Relaxed surfaces of K2Al3Si3Ba (P63/mcm)

Miller indices refer to the conventional cell with roughly a = 7.4 Å, c = 10.5 Å. A slab's termination, or an adsorbate's site, needn't be the most stable one. Unless it was free, the lattice is the bulk crystal's, which may come from another functional.

A (0001) slab (12 Al, 4 Ba, 8 K and 12 Si atoms), relaxed in r2SCAN:
36
Lattice="7.3673 0 0 0 12.7605 0 0 0 26.497" pbc="T T F"
K 7.228 4.287 8.093
K 7.228 8.474 8.093
Ba 7.248 0 8.239
Al 2.471 4.248 10.446
Al 2.471 8.513 10.446
Al 2.525 0 10.484
Si 1.218 2.106 10.502
Si 1.229 6.38 10.54
Si 1.218 10.654 10.502
Al 6.1 2.164 10.63
Al 6.117 6.38 10.624
Al 6.1 10.596 10.63
Si 4.952 0 10.653
Si 4.894 4.276 10.692
Si 4.894 8.484 10.692
Ba 0.063 0 13.224
K 0.033 4.252 13.245
K 0.033 8.509 13.245
K 3.651 2.128 13.252
Ba 3.62 6.38 13.273
K 3.651 10.632 13.252
Si 6.157 2.104 15.805
Si 6.098 6.38 15.844
Si 6.157 10.656 15.805
Al 4.934 0 15.873
Al 4.951 4.216 15.867
Al 4.951 8.544 15.867
Si 2.455 0 15.957
Si 2.465 4.274 15.995
Al 1.159 6.38 16.013
Si 2.465 8.487 15.995
Al 1.213 2.132 16.051
Al 1.213 10.628 16.051
Ba 3.803 6.38 18.258
K 3.823 2.094 18.404
K 3.823 10.667 18.404

A (11-22) slab (24 Al, 8 Ba, 16 K and 24 Si atoms), relaxed in r2SCAN:
72
Lattice="12.7605 0 0 0 12.9886 0 0 0 25.9515" pbc="T T F"
K 4.325 0.328 7.919
K 8.436 0.328 7.919
Al 0 4.071 8.052
K 2.068 7.035 8.069
K 10.693 7.035 8.069
Si 6.38 10.54 8.127
Ba 0 0.277 8.158
Al 4.222 4.112 8.212
Al 8.539 4.112 8.212
Si 2.111 10.734 8.22
Si 10.65 10.734 8.22
Ba 6.38 6.989 8.322
Si 2.097 3.035 8.839
Si 10.663 3.035 8.839
Si 6.38 3.176 8.907
Al 4.221 9.78 8.977
Al 8.539 9.78 8.977
Al 0 9.813 9.069
Al 2.173 1.607 10.845
Al 10.588 1.607 10.845
Al 6.38 1.737 10.893
Si 0 8.158 10.937
Si 4.278 8.157 10.902
Si 8.482 8.157 10.902
Ba 0 4.638 11.379
Ba 6.38 11.189 11.424
K 4.258 4.64 11.522
K 8.502 4.64 11.522
K 2.128 11.143 11.55
K 10.632 11.143 11.55
Si 0 1.082 11.905
Al 2.146 7.487 11.91
Al 10.614 7.487 11.91
Si 4.284 1.081 12.003
Si 8.477 1.081 12.003
Al 6.38 7.474 11.982
Si 2.097 6.092 13.948
Si 10.664 6.092 13.948
Si 6.38 6.09 14.046
Al 0 12.687 13.97
Al 4.234 12.674 14.042
Al 8.526 12.674 14.042
K 2.122 2.533 14.43
K 10.638 2.533 14.43
K 4.252 9.018 14.402
K 8.508 9.018 14.402
Ba 0 8.972 14.528
Ba 6.38 2.535 14.572
Si 2.102 12.004 15.05
Si 6.38 12.003 15.014
Si 10.659 12.004 15.05
Al 0 5.435 15.058
Al 4.207 5.565 15.106
Al 8.553 5.565 15.106
Al 6.38 10.348 16.882
Si 0 3.996 17.045
Al 2.159 10.381 16.975
Al 10.602 10.381 16.975
Si 4.283 4.137 17.113
Si 8.477 4.137 17.113
Ba 0 0.183 17.63
Al 2.158 3.06 17.739
Al 10.602 3.06 17.739
Si 4.269 9.428 17.731
Si 8.491 9.428 17.731
Ba 6.38 6.895 17.794
Si 0 9.621 17.824
K 4.312 0.137 17.883
K 8.448 0.137 17.883
Al 6.38 3.101 17.9
K 2.056 6.845 18.032
K 10.705 6.845 18.032

A (10-12) slab (18 Al, 6 Ba, 12 K and 18 Si atoms), relaxed in r2SCAN:
54
Lattice="7.3673 0 0 0 16.651 0 0 0 28.0965" pbc="T T F"
Si 2.398 5.565 8.083
K 3.496 8.9 8.326
K 0.091 0.486 8.432
Al 4.364 4.367 8.36
Al 1.468 3.634 9.197
Si 6.328 3.566 9.406
Si 4.903 12.099 9.433
Al 2.498 11.974 9.693
Ba 7.29 6.917 9.912
Ba 3.784 15.132 9.964
Si 2.512 1.869 10.569
Al 4.963 1.902 10.582
Si 1.131 10.147 10.616
Al 6.021 10.269 10.569
K 7.318 13.563 11.285
K 3.671 5.305 11.498
Al 1.241 0.247 11.926
Si 6.145 0.244 11.948
Al 2.442 8.563 11.929
Si 4.909 8.566 11.978
K 0.017 3.596 12.705
K 3.715 11.932 12.813
Si 1.18 6.955 13.326
Si 2.501 15.301 13.296
Al 6.104 6.937 13.396
Al 4.959 15.288 13.381
Ba 3.684 1.983 14.048
Ba 0 10.308 14.048
Al 2.409 5.328 14.716
Al 1.263 13.679 14.701
Si 4.866 5.315 14.801
Si 6.187 13.661 14.771
K 3.652 8.684 15.283
K 7.35 0.369 15.392
Si 1.222 3.721 16.148
Si 2.459 12.051 16.118
Al 6.127 3.718 16.17
Al 4.925 12.053 16.167
K 3.696 15.311 16.599
K 0.049 7.053 16.811
Al 2.404 2.063 17.515
Si 4.855 2.096 17.528
Al 1.347 10.347 17.528
Si 6.237 10.469 17.48
Ba 3.583 5.485 18.132
Ba 0.077 13.699 18.184
Al 4.869 8.643 18.404
Si 1.039 0.399 18.69
Si 2.465 8.517 18.664
Al 5.899 0.331 18.9
K 7.277 3.479 19.664
Al 3.003 16.249 19.736
K 3.871 11.716 19.77
Si 4.969 15.051 20.013

A (21-33) slab (36 Al, 12 Ba, 24 K and 36 Si atoms), relaxed in r2SCAN with the first 41 atoms held:
108
Lattice="12.9886 0 0 -2.0894 19.3796 0 0 0 28.1311" pbc="T T F"
Al 3.815 9.769 11.895
Si 3.117 16.185 11.904
K 6.72 11.927 12.055
Si 10.3 7.651 12.245
Al 9.606 14.11 12.241
K 0.226 9.827 12.388
Al 3.815 5.528 12.567
Si 3.117 12.033 12.562
Ba 6.72 7.726 12.721
Si 10.324 3.42 12.88
Al 9.626 9.925 12.875
K 0.226 5.626 13.054
Al 3.835 1.343 13.201
Si 3.141 7.802 13.197
K 6.72 3.525 13.387
Al 9.626 5.683 13.547
Si 8.234 18.647 13.538
Ba 0.226 1.425 13.72
Si 3.117 3.582 13.902
Al 1.725 16.546 13.893
K 4.631 18.704 14.053
Al 9.606 1.507 14.238
Si 8.21 14.427 14.242
K 11.125 16.603 14.386
Al 1.725 12.304 14.565
Si 1.028 18.809 14.56
Ba 4.631 14.503 14.719
Si 8.234 10.196 14.877
Al 7.537 16.701 14.872
K 11.125 12.402 15.051
Al 1.746 8.119 15.199
Si 1.052 14.578 15.195
K 4.631 10.302 15.384
Si 8.234 6.044 15.535
Al 7.537 12.46 15.544
Ba 11.125 8.201 15.717
Al 1.725 3.943 15.89
Si 1.028 10.358 15.899
K 4.631 6.101 16.05
Si 8.21 1.824 16.24
Al 7.516 8.283 16.236
K 2.171 15.639 7.898
K 9.169 18.085 7.991
Si -0.441 13.424 8.322
K 2.426 11.383 8.596
Si 5.495 18 8.613
Al 6.323 11.173 8.719
Ba 8.948 13.424 8.679
Al 5.51 15.689 8.738
K 9.169 9.118 8.952
Al -1.346 15.455 9.04
Si -0.188 9.248 9.092
Si 5.28 13.406 9.248
Al 6.191 7.179 9.382
Ba 2.392 7.199 9.529
Al -1.158 11.398 9.599
K 9.105 5.144 9.711
Si -0.182 5.117 9.758
K 2.422 2.912 9.949
Si 5.152 9.361 9.9
Al 6.165 3.042 10.154
Si 12.548 0.906 10.266
Al 11.904 7.32 10.354
Si 5.151 5.251 10.536
Al 3.934 18.08 10.517
Ba 8.939 1.002 10.595
K 0.271 18.302 10.821
Al 11.864 3.188 10.906
Si 10.241 16.086 10.913
Si 5.289 0.996 11.235
Al 3.832 13.951 11.162
Si 10.262 11.865 11.493
Al 9.649 18.411 11.536
K 6.85 16.199 11.593
Ba 0.285 13.962 11.698
K 11.002 4.105 16.221
Ba 4.515 1.752 16.645
Si 1.068 6.19 16.586
Al -0.422 18.873 16.571
Al 7.563 4.104 16.916
Si 6.178 16.982 16.901
Si 1.084 1.884 17.078
Al -0.527 14.858 17.109
K 9.037 19.152 17.121
Si 6.119 12.874 17.514
Al 5.459 19.257 17.608
Al -0.548 10.717 17.83
Si -1.446 17.054 17.751
Ba 8.95 14.986 17.946
Al 5.143 15.073 18.094
Si 6.068 8.652 18.165
Si 11.53 12.932 18.323
K 2.229 12.991 18.356
K 2.212 17.117 18.381
Al -0.457 6.465 18.529
Al 5.109 10.886 18.603
Al -0.15 3.071 18.698
K 8.908 10.797 18.806
Si 6.253 4.606 18.95
Ba 2.253 8.756 18.871
Si 11.705 8.708 19.043
Al 5.08 6.783 19.412
K 8.933 6.821 19.51
Al 5.878 2.371 19.628
Si 6.402 0.125 19.746
Ba 9.189 2.432 19.765
Si 11.644 4.621 19.925
K 2.614 4.474 20.081

A (21-32) slab (30 Al, 10 Ba, 20 K and 30 Si atoms), relaxed in r2SCAN:
90
Lattice="12.9886 0 0 -4.631 17.6093 0 0 0 26.8343" pbc="T T F"
Si 5.428 10.417 7.807
K 3.869 13.487 7.799
K 5.957 4.666 8.143
Si 2.534 16.624 8.485
Al 7.999 1.161 8.595
Ba 6.294 17.03 8.624
Al 9.505 5.352 8.686
Ba 8.527 8.582 8.655
Si 7.247 14.007 8.816
Al 5.212 8.489 9.036
K -0.154 3.314 9.282
Si 9.246 2.987 9.381
Al 6.814 11.698 9.397
K -2.612 12.23 9.411
Si 0.929 0.046 9.56
Al -1.217 8.887 9.634
K -0.585 15.799 9.759
Si 11.23 6.522 10.048
Si 3.254 3.584 10.135
K 1.851 6.875 10.116
Al 0.847 12.525 10.177
Al 8.804 15.326 10.233
Al 3.225 16.013 10.743
Al 2.515 1.327 10.861
Si 5.486 7.079 10.916
Si 0.441 10.182 10.876
Ba 3.824 10.674 11.186
Ba 6.024 1.626 11.294
Al 9.93 1.981 11.52
Si 7.638 10.715 11.509
Si 2.49 13.76 11.543
Al 4.686 4.837 11.598
K 8.327 5.273 11.962
K 6.022 14.131 12.007
Al -0.983 5.638 12.194
Al 6.909 8.534 12.302
Si -3.271 14.355 12.329
Si 4.502 17.418 12.302
K 12.721 0.114 12.754
K 10.44 8.912 12.774
Si 11.241 3.438 13.018
Al 8.941 12.126 13.029
Si 3.366 0.485 13.073
Al 1.063 9.221 13.07
Ba 1.863 3.739 13.417
Ba -0.452 12.544 13.417
Si 5.474 4.04 13.816
Si 0.361 6.993 13.761
Al 3.143 12.961 13.805
Al -1.967 15.867 13.764
K 3.994 7.364 14.08
K 1.644 16.175 14.06
Si 7.583 7.669 14.532
Si 2.366 10.733 14.505
Al 5.175 16.554 14.533
Al 4.709 1.841 14.64
K 6.062 10.956 14.828
K 8.389 2.205 14.872
Al 12.029 2.641 15.237
Al 6.785 5.497 15.314
Si 9.594 11.327 15.291
Si 4.446 14.373 15.325
Ba 10.692 5.853 15.54
Ba 8.26 14.413 15.648
Si 11.229 0.399 15.919
Al 1.211 6.151 15.974
Si -1.346 14.906 15.959
Al 8.859 9.074 16.091
Al 3.281 9.762 16.601
K 1.875 0.604 16.718
Si 0.472 3.894 16.699
Al -1.751 12.562 16.657
Si 5.485 0.956 16.786
K -0.319 9.288 17.075
Al 0.312 16.2 17.201
Si 2.797 7.432 17.274
K 1.708 12.857 17.423
Al 5.27 13.389 17.437
Si 7.469 4.491 17.453
K 3.88 4.164 17.552
Al 6.872 16.599 17.798
Si 4.837 11.081 18.019
Al 7.21 2.126 18.148
Al 8.716 6.317 18.239
Ba 5.79 8.057 18.21
Ba 3.557 16.506 18.179
Si 9.55 8.463 18.349
K 10.758 2.812 18.691
K 8.215 11.6 19.036
Si 6.657 14.671 19.028

A (10-12) slab (18 Al, 6 Ba, 12 K and 18 Si atoms), relaxed in r2SCAN with the first 18 atoms held:
54
Lattice="7.3673 0 0 0 16.651 0 0 0 27.4134" pbc="T T F"
K 0 0.176 11.999
K 3.684 8.502 11.999
Al 1.24 3.508 12.695
Si 6.154 3.543 12.666
Al 2.444 11.834 12.695
Si 4.897 11.869 12.666
Ba 0 6.872 13.365
Ba 3.684 15.198 13.365
Al 4.923 1.91 14.035
Al 6.128 10.236 14.035
Si 2.47 1.876 14.064
Si 1.214 10.201 14.064
K 3.684 5.242 14.731
K 0 13.568 14.731
Al 1.204 0.265 15.415
Si 6.111 0.265 15.415
Al 2.479 8.59 15.415
Si 4.94 8.59 15.415
K 3.746 5.598 7.738
K 7.304 13.923 7.738
Si 1.239 0.351 8.732
Si 2.445 8.676 8.732
Al 6.178 0.27 8.949
Al 4.873 8.595 8.949
Ba 0.097 3.425 9.278
Ba 3.587 11.75 9.278
Si 6.181 6.698 9.878
Al 1.291 6.849 9.863
Si 4.87 15.024 9.878
Al 2.393 15.175 9.863
K 3.638 1.831 10.582
K 0.046 10.156 10.582
Al 4.895 5.124 11.248
Al 6.156 13.449 11.248
Si 2.427 5.145 11.283
Si 1.257 13.471 11.283
K 7.364 3.553 15.926
K 3.687 11.879 15.926
Si 1.182 6.991 16.787
Al 6.099 6.958 16.821
Si 2.501 15.316 16.787
Al 4.951 15.283 16.821
Ba 3.708 1.993 17.483
Ba 7.343 10.319 17.483
Si 4.724 5.316 18.013
Si 6.327 13.642 18.013
Al 2.217 5.268 18.199
Al 1.466 13.593 18.199
K 0.144 0.132 19.089
Al 6.682 4.508 19.057
K 3.539 8.458 19.089
Al 4.369 12.834 19.057
Si 1.299 3.345 19.338
Si 2.385 11.67 19.338

A (20-23) slab (30 Al, 10 Ba, 20 K and 30 Si atoms), relaxed in r2SCAN with the first 33 atoms held:
90
Lattice="7.3673 0 0 3.6836 28.7067 0 0 0 27.4893" pbc="T T F"
Si 1.214 8.564 11.646
Al 6.128 8.533 11.68
Ba 7.367 11.958 11.862
Al 8.607 15.383 12.045
Si 6.154 15.353 12.079
K 7.367 18.78 12.259
Al 6.163 22.191 12.457
Si 8.624 22.191 12.457
K 7.367 25.603 12.655
Si 2.47 0.323 12.835
Al 4.923 0.293 12.868
Ba 3.684 3.718 13.051
Al 2.444 7.143 13.234
Si 4.897 7.113 13.268
K 3.684 10.54 13.447
Si 2.427 13.951 13.646
Al 4.888 13.951 13.646
K 3.684 17.362 13.844
Si 4.897 20.79 14.023
Al 9.811 20.76 14.057
Ba 3.684 24.184 14.24
Al 4.923 27.609 14.423
Si 9.837 27.579 14.456
K 7.367 2.3 14.636
Si 1.256 5.711 14.834
Al 6.163 5.711 14.834
K 7.367 9.122 15.032
Si 6.154 12.55 15.212
Al 8.607 12.52 15.246
Ba 7.367 15.944 15.429
Si 8.581 19.339 15.645
Al 6.128 19.369 15.612
K 7.367 22.766 15.825
K 7.439 1.518 7.635
K 7.542 14.523 8.008
Si 6.081 4.769 8.08
Ba 7.262 8.023 8.239
Si 8.665 11.279 8.32
Al 1.018 4.599 8.638
Al 6.338 11.335 8.811
Si 6.014 18.47 8.844
K 7.214 21.919 8.812
Al 8.128 17.664 9.362
Si 8.605 25.282 9.367
Ba 7.485 28.401 9.509
Al 5.037 3.177 9.594
Al 6.198 25.188 9.615
Si 2.552 3.017 9.656
K 3.692 6.559 9.757
Al 2.411 9.9 9.96
K 3.665 13.374 9.985
Si 4.878 9.857 10.063
Al 5.118 16.78 10.365
Si 2.618 16.77 10.523
Ba 3.684 20.257 10.667
Al 9.735 23.657 10.791
Si 4.851 23.542 10.877
K 3.651 27.01 11.017
Al 1.214 1.688 11.221
Si 6.123 1.703 11.249
K 7.318 5.174 11.629
K 3.695 0.829 16.075
Si 6.14 26.217 16.092
Al 8.598 26.207 16.083
Si 4.872 4.354 16.444
Al 2.423 4.315 16.468
Ba 3.706 7.718 16.615
Si 2.623 11.138 16.765
Al 5.12 11.141 16.928
K 3.631 14.519 17.321
Al 2.422 18.01 17.341
Si 4.881 18.066 17.26
K 3.66 21.379 17.507
Si 10.012 24.871 17.619
Al 5.133 24.748 17.773
Ba 3.723 28.219 17.827
Si 1.056 2.871 17.895
Al 8.136 10.252 17.929
Al 5.924 2.869 18.086
K 7.234 6.167 18.494
Si 6.016 9.471 18.466
Al 6.28 16.477 18.478
Al 8.222 23.793 18.738
Si 8.623 16.616 18.931
Al 3.019 2.237 19.044
Ba 7.236 19.751 19.008
K 7.515 13.37 19.328
Si 6.091 23.094 19.324
Si 5.017 1.155 19.52
K 7.397 26.842 19.902

A (10-13) slab (24 Al, 8 Ba, 16 K and 24 Si atoms), relaxed in r2SCAN with the first 27 atoms held:
72
Lattice="7.3673 0 0 3.6836 21.927 0 0 0 28.003" pbc="T T F"
Si 6.111 9.483 11.791
Al 8.571 9.483 11.791
K 3.684 14.501 12.05
Al 6.128 19.537 12.299
Si 8.581 19.497 12.322
Ba 7.367 2.609 12.569
Si 2.47 7.648 12.816
Al 4.923 7.609 12.838
K 7.367 12.645 13.088
Si 4.94 17.662 13.347
Al 9.847 17.662 13.347
K 3.684 0.753 13.606
Si 6.154 5.749 13.878
Al 1.24 5.788 13.856
Ba 3.684 10.788 14.125
Al 6.128 15.788 14.395
Si 8.581 15.827 14.373
K 3.684 20.823 14.644
Si 2.427 3.914 14.903
Al 4.888 3.914 14.903
K 7.367 8.932 15.163
Si 4.897 13.928 15.434
Al 2.444 13.967 15.412
Ba 7.367 18.967 15.681
Si 6.154 2.079 15.929
Al 1.24 2.039 15.951
K 3.684 7.075 16.2
Ba 7.355 0.436 8.048
Si 5.008 5.39 8.252
Al 3.04 4.172 8.421
K 7.359 10.4 8.373
Al 4.337 14.166 8.842
Si 9.689 15.326 8.752
K 7.373 20.198 8.973
Al 5.952 3.351 9.155
Si 1.094 3.212 9.382
Al 8.787 13.257 9.616
Ba 3.732 8.172 9.666
Si 6.277 13.218 9.838
K 3.668 18.185 9.971
Si 4.937 1.362 10.208
Al 2.485 1.379 10.3
K 7.391 6.316 10.529
Si 2.471 11.302 10.694
Al 4.923 11.366 10.744
Ba 7.382 16.308 11.058
Al 9.812 21.35 11.227
Si 4.909 21.386 11.167
K 3.696 4.482 11.719
K 3.658 17.12 16.546
Al 6.157 12.138 16.576
Si 8.621 12.138 16.561
Si 2.482 0.184 16.973
Al 4.936 0.201 17.023
Ba 7.354 5.263 17.17
Al 2.443 10.229 17.551
Si 4.889 10.286 17.617
K 7.342 15.327 17.767
Si 9.861 20.205 17.927
Al 4.953 20.232 18.009
K 3.721 3.311 18.249
Si 8.452 8.36 18.425
Ba 3.609 13.502 18.641
Al 5.946 8.307 18.652
Si 6.293 18.396 18.874
Al 8.772 18.398 19.195
K 7.373 1.084 19.419
Al 3.021 7.391 19.409
Si 5.028 6.212 19.457
Al 4.365 17.404 19.808
K 7.368 11.166 19.947
Si 9.707 16.285 19.979

A (20-23) slab (30 Al, 10 Ba, 20 K and 30 Si atoms), relaxed in r2SCAN with the first 33 atoms held:
90
Lattice="7.3673 0 0 3.6836 28.7067 0 0 0 27.5077" pbc="T T F"
Ba 7.367 11.958 11.683
Si 6.154 15.353 11.899
Al 8.607 15.383 11.866
K 7.367 18.78 12.079
Al 6.163 22.191 12.277
Si 8.624 22.191 12.277
K 7.367 25.603 12.475
Si 2.47 0.323 12.655
Al 4.923 0.293 12.689
Ba 3.684 3.718 12.871
Al 2.444 7.143 13.054
Si 4.897 7.113 13.088
K 3.684 10.54 13.268
Si 2.427 13.951 13.466
Al 4.888 13.951 13.466
K 3.684 17.362 13.664
Si 4.897 20.79 13.844
Al 9.811 20.76 13.877
Ba 3.684 24.184 14.06
Al 4.923 27.609 14.243
Si 9.837 27.579 14.277
K 7.367 2.3 14.456
Si 1.256 5.711 14.655
Al 6.163 5.711 14.655
K 7.367 9.122 14.853
Si 6.154 12.55 15.032
Al 8.607 12.52 15.066
Ba 7.367 15.944 15.249
Al 6.128 19.369 15.432
Si 8.581 19.339 15.465
K 7.367 22.766 15.645
Si 6.111 26.178 15.843
Al 8.571 26.178 15.843
K 7.496 14.537 7.789
Si 6.074 4.904 7.966
Ba 7.205 8.161 8.087
Si 8.602 11.281 8.185
Al 0.673 3.782 8.457
K 7.216 21.874 8.599
Al 6.26 11.437 8.65
Si 6.014 18.461 8.662
Si 8.633 25.259 9.133
Al 8.127 17.656 9.187
Ba 7.508 28.428 9.193
Al 5.123 3.183 9.38
Al 6.273 25.108 9.499
Si 2.622 3.045 9.581
K 3.573 6.494 9.59
Si 4.862 9.827 9.844
Al 2.404 9.875 9.761
K 3.619 13.391 9.797
Al 5.118 16.779 10.189
Si 2.619 16.78 10.356
Ba 3.679 20.245 10.483
Al 9.716 23.648 10.603
Si 4.833 23.53 10.7
K 3.664 27.021 10.76
Al 1.221 1.684 11.058
Si 6.13 1.716 11.076
K 7.345 5.206 11.424
Si 1.195 8.538 11.453
Al 6.103 8.499 11.47
K 3.695 0.86 15.948
Al 2.438 4.322 16.314
Si 4.896 4.371 16.292
Ba 3.705 7.728 16.367
Si 2.607 11.152 16.608
Al 5.106 11.134 16.742
K 3.635 14.527 17.135
Si 4.881 18.069 17.082
Al 2.42 18.017 17.173
K 3.646 21.378 17.322
Si 9.998 24.796 17.344
Al 5.123 24.744 17.568
Si 1.166 2.903 17.849
Al 8.152 10.182 17.768
Ba 10.959 28.152 17.786
Al 6.059 2.866 17.887
K 7.283 6.239 18.055
Si 5.998 9.455 18.28
Al 6.282 16.471 18.293
Al 8.156 23.918 18.537
Si 8.623 16.625 18.765
Ba 7.225 19.749 18.818
Al 2.59 1.257 18.99
K 7.527 13.341 19.035
Si 6.07 23.112 19.139
Si 4.974 1.25 19.343
K 3.612 4.326 19.888
K 7.353 26.909 20.039

A (10-11) slab (24 Al, 8 Ba, 16 K and 24 Si atoms), relaxed in r2SCAN with the first 26 atoms held:
72
Lattice="12.9886 0 0 -4.1788 14.1295 0 0 0 26.7592" pbc="T T F"
K 2.316 0.685 11.553
K 0.226 7.75 11.553
Al 11.715 0.879 12.01
Si 10.324 5.584 12.01
Al 9.626 7.944 12.01
Si 8.234 12.649 12.01
K 6.72 5.829 12.466
K 4.631 12.894 12.466
Al 3.835 3.683 12.905
Si 3.117 6.029 12.944
Al 1.746 10.747 12.905
Si 1.028 13.094 12.944
Ba 0.226 3.908 13.38
Ba -1.863 10.973 13.38
Si 10.324 1.788 13.815
Si 8.234 8.852 13.815
Al 9.606 4.134 13.854
Al 7.516 11.198 13.854
K 6.72 1.988 14.293
K 4.631 9.052 14.293
Si 3.117 2.232 14.749
Al 1.725 6.937 14.749
Si 1.028 9.297 14.749
Al -0.364 14.002 14.749
K 0.226 0.067 15.206
K -1.863 7.132 15.206
K 8.182 6.081 7.457
Si -1.123 5.931 7.834
Ba 4.794 1.28 7.973
K 6.398 13.484 8.121
Si -2.317 13.328 8.266
Al 0.511 0.966 8.931
Al -1.99 7.754 8.984
Al 5.767 4.36 9.239
K 2.164 4.943 9.21
Si 3.093 13.785 9.231
Si 5.474 6.744 9.394
K 0.372 11.304 9.358
Al 3.993 11.535 9.529
Al 11.44 4.881 9.946
Al -3.362 12.016 10.06
Si -0.733 2.505 10.23
Si -2.641 9.606 10.316
Ba 8.681 2.612 10.429
Ba 6.769 9.592 10.413
Al 5.847 0.361 11.072
Si 5.132 2.755 11.057
Al 3.923 7.506 11.124
Si 3.161 9.856 11.135
Si 8.19 5.025 15.624
Al 7.428 7.375 15.635
Al 9.684 0.391 15.687
Si 6.22 12.126 15.702
Ba 4.582 5.29 16.346
Ba 2.67 12.269 16.33
Si 1.004 5.275 16.443
Si -0.904 12.376 16.529
Al 1.725 2.866 16.699
Al -0.089 10 16.813
Al 7.358 3.347 17.23
K 10.979 3.578 17.401
Si 5.877 8.137 17.365
Si 8.258 1.097 17.528
K 9.188 9.939 17.549
Al 5.584 10.522 17.52
Al 0.352 7.127 17.775
Al -2.148 13.915 17.828
Si 0.68 1.553 18.494
K 4.953 1.397 18.638
Ba 6.557 13.601 18.786
Si -0.514 8.95 18.926
K 3.169 8.8 19.302

A (21-31) slab (30 Al, 10 Ba, 20 K and 30 Si atoms), relaxed in r2SCAN with the first 44 atoms held:
90
Lattice="12.9886 0 0 2.5416 16.4559 0 0 0 29.9102" pbc="T T F"
Al 3.112 6.4 12.193
Si 12.639 11.847 12.204
K 9.036 12.333 12.382
Al 12.398 1.83 12.6
Si 5.432 12.8 12.605
K 8.81 2.295 12.774
Al 5.221 2.744 12.985
Si 1.716 8.268 12.979
Ba 11.125 8.712 13.166
Al 4.041 14.68 13.347
Si 7.546 9.156 13.353
K 13.441 15.129 13.558
Si 3.83 4.624 13.727
Al 9.852 15.594 13.731
K 13.215 5.091 13.95
Si 9.611 5.577 14.128
Al 6.15 11.024 14.138
Ba 2.542 11.508 14.342
Al 11.921 11.993 14.546
Si 5.919 0.984 14.556
K 2.316 1.47 14.734
Si 11.701 1.937 14.957
Al 8.22 7.422 14.953
K 4.631 7.887 15.126
Al 14.031 8.337 15.337
Si 10.526 13.86 15.331
Ba 6.947 14.305 15.518
Al 10.309 3.817 15.699
Si 3.367 14.749 15.705
K 6.72 4.266 15.91
Al 3.132 4.731 16.084
Si 12.639 10.217 16.079
K 9.036 10.684 16.302
Al 12.419 0.161 16.491
Si 5.432 11.17 16.48
Ba 8.81 0.645 16.694
Al 5.201 1.129 16.898
Si 1.74 6.576 16.909
K 11.125 7.063 17.087
Si 7.522 7.53 17.31
Al 4.041 13.015 17.305
K 13.441 13.48 17.479
Si 3.805 2.997 17.684
Al 9.852 13.929 17.69
Si 11.794 0.511 7.964
Ba 11.708 15.342 7.965
K 8.346 4.467 8.552
Al 10.426 1.796 9.506
Ba 1.106 2.24 9.485
Si 3.692 6.418 9.809
K 13.29 6.91 9.755
Al 7.766 1.101 9.907
Si 9.834 7.128 10.046
Al 4.417 4.239 10.073
Al 14.359 15.835 10.114
K 3.049 13.019 10.155
Si 6.059 2.665 10.681
K 4.755 9.529 10.923
Al 12.44 13.896 10.89
Si 11.514 3.509 10.96
Al 8.406 8.553 11.197
K 7.005 15.942 11.325
Al 14.266 10.158 11.389
Si 10.652 15.547 11.352
Si 3.231 16.34 11.716
Al 10.265 5.453 11.772
Ba 6.681 5.857 12.048
Ba 13.197 3.55 17.809
Si 9.562 3.993 18.052
Al 6.303 9.49 18.175
Al 11.888 10.294 18.42
Si 8.34 15.796 18.418
Si 11.791 0.152 18.853
Al 8.217 5.872 18.988
K 4.785 16.249 19.017
Al 10.547 2.092 19.095
Ba 4.433 6.436 19.165
Al 13.899 6.775 19.231
Si 10.403 12.121 19.17
K 2.576 10.302 19.404
Al 2.857 3.562 19.797
K 7.028 12.843 19.785
Si 12.379 8.47 20.019
K 6.623 2.352 20.177
Si 5.834 9.708 20.543
Si 1.495 5.037 20.909
Ba 9.537 9.649 20.859
Al 6.823 7.648 21.048
Si 7.627 5.493 21.295
K 11.148 5.514 21.47
